Relaxed structures: I4/mmm In(101) on P-3m1 PtSe2(0001)

9 cells of In(101) on 7 of PtSe2(0001), with [1-1-1] along [5-4-10]; the film is strained by −0.5% and −1.1% in the plane and +1.6% along its normal. The learned potential PET-MAD placed the film on the substrate, for up to three pairs of terminations. DFT then relaxed up to 6 Å on each side of the interface, with the rest of the substrate held and the rest of the film rigid, and the same atoms of each slab alone.

The interface (In45Pt21Se42), relaxed in r2SCAN+rVV10:
108
Lattice="-1.8651 9.6915 0 -7.4606 -6.461 0 0 0 40.32" pbc="T T F"
Se -7.455 -2.155 6.737
Se -3.725 -2.155 6.737
Se -5.59 1.076 6.737
Se -1.86 1.076 6.737
Se -7.455 4.306 6.737
Se -3.725 4.306 6.737
Se -1.86 7.537 6.737
Pt -5.59 -3.232 8.042
Pt -7.455 -0.001 8.042
Pt -3.725 -0.001 8.042
Pt -9.32 3.23 8.042
Pt -5.59 3.23 8.042
Pt -1.86 3.229 8.042
Pt -3.725 6.46 8.042
Se -7.458 -4.309 9.329
Se -5.593 -1.078 9.329
Se -1.863 -1.078 9.329
Se -7.458 2.153 9.329
Se -3.728 2.153 9.329
Se -5.593 5.383 9.329
Se -1.863 5.383 9.329
Se -7.461 -2.154 12.028
Se -3.73 -2.154 12.028
Se -5.595 1.077 12.028
Se -1.865 1.077 12.028
Se -7.461 4.307 12.028
Se -3.73 4.307 12.028
Se -1.865 7.538 12.028
Pt -5.595 -3.231 13.331
Pt -7.461 0 13.331
Pt -3.73 0 13.331
Pt 0 0 13.331
Pt -5.595 3.231 13.331
Pt -1.865 3.231 13.331
Pt -3.73 6.461 13.331
Se -7.461 -4.307 14.634
Se -5.595 -1.077 14.634
Se -1.865 -1.077 14.634
Se -7.461 2.154 14.634
Se -3.73 2.154 14.634
Se -5.595 5.384 14.634
Se -1.865 5.384 14.634
Se -7.48 -2.167 17.266
Se -3.732 -2.181 17.271
Se -5.594 1.07 17.268
Se -1.878 1.06 17.272
Se -7.471 4.299 17.273
Se -3.741 4.297 17.288
Se -1.871 7.525 17.272
Pt -5.609 -3.248 18.562
Pt -7.473 -0.013 18.559
Pt -3.735 -0.015 18.563
Pt -5.611 3.215 18.572
Pt -1.872 3.212 18.569
Pt -3.736 6.45 18.576
Pt -1.876 9.676 18.558
Se -7.476 -4.315 19.9
Se -5.611 -1.094 19.864
Se -1.887 -1.094 19.91
Se -7.469 2.129 19.901
Se -3.738 2.142 19.915
Se -5.624 5.362 19.916
Se -1.881 5.375 19.914
In -3.706 4.179 22.549
In -5.636 -1.223 22.748
In -3.117 0.926 22.711
In -6.207 1.992 22.66
In -0.623 3.172 22.689
In -6.901 5.146 22.673
In -1.28 6.46 22.701
In -4.46 7.36 22.661
In -1.953 9.59 22.709
In -2.405 3.154 25.447
In -5.491 4.195 25.416
In -3.023 6.345 25.441
In -6.766 -4.405 25.465
In -4.263 -2.284 25.484
In -7.377 -1.163 25.495
In -1.754 -0.117 25.483
In -4.847 0.984 25.487
In -7.958 2.063 25.452
In -6.141 -2.616 28.106
In -3.655 -0.462 28.106
In -6.763 0.615 28.106
In -1.168 1.692 28.106
In -4.276 2.769 28.106
In -7.385 3.845 28.106
In -1.789 4.922 28.106
In -4.898 5.999 28.106
In -2.411 8.153 28.106
In -7.398 -6.195 30.784
In -4.912 -4.041 30.784
In -8.02 -2.965 30.784
In -2.425 -1.888 30.784
In -5.533 -0.811 30.784
In -8.642 0.266 30.784
In -3.046 1.343 30.784
In -6.155 2.42 30.784
In -3.668 4.573 30.784
In -6.785 -4.383 33.514
In -4.299 -2.229 33.514
In -7.407 -1.152 33.514
In -1.812 -0.076 33.514
In -4.92 1.001 33.514
In -8.029 2.078 33.514
In -2.433 3.155 33.514
In -5.542 4.232 33.514
In -3.055 6.386 33.514

The strained slab of I4/mmm In(101) alone (In45), relaxed in r2SCAN+rVV10:
45
Lattice="-1.8651 9.6915 0 -7.4606 -6.461 0 0 0 24" pbc="T T F"
In -5.616 -1.197 6.64
In -3.129 0.957 6.64
In -6.237 2.033 6.64
In -0.642 3.11 6.64
In -3.751 4.187 6.64
In -6.859 5.264 6.64
In -1.264 6.341 6.64
In -4.372 7.418 6.64
In -1.885 9.571 6.64
In -6.752 -4.451 9.352
In -4.265 -2.297 9.352
In -7.374 -1.22 9.352
In -1.778 -0.144 9.352
In -4.887 0.933 9.352
In -7.995 2.01 9.352
In -2.4 3.087 9.352
In -5.508 4.164 9.352
In -3.022 6.317 9.352
In -6.174 -2.747 11.98
In -3.687 -0.593 11.98
In -6.796 0.483 11.98
In -1.2 1.56 11.98
In -4.309 2.637 11.98
In -7.417 3.714 11.98
In -1.822 4.791 11.98
In -4.931 5.868 11.98
In -2.444 8.021 11.98
In -7.431 -6.327 14.659
In -4.944 -4.173 14.659
In -8.053 -3.096 14.659
In -2.457 -2.019 14.659
In -5.566 -0.942 14.659
In -8.674 0.134 14.659
In -3.079 1.211 14.659
In -6.188 2.288 14.659
In -3.701 4.442 14.659
In -6.818 -4.514 17.388
In -4.331 -2.361 17.388
In -7.44 -1.284 17.388
In -1.844 -0.207 17.388
In -4.953 0.87 17.388
In -8.061 1.946 17.388
In -2.466 3.023 17.388
In -5.575 4.1 17.388
In -3.088 6.254 17.388
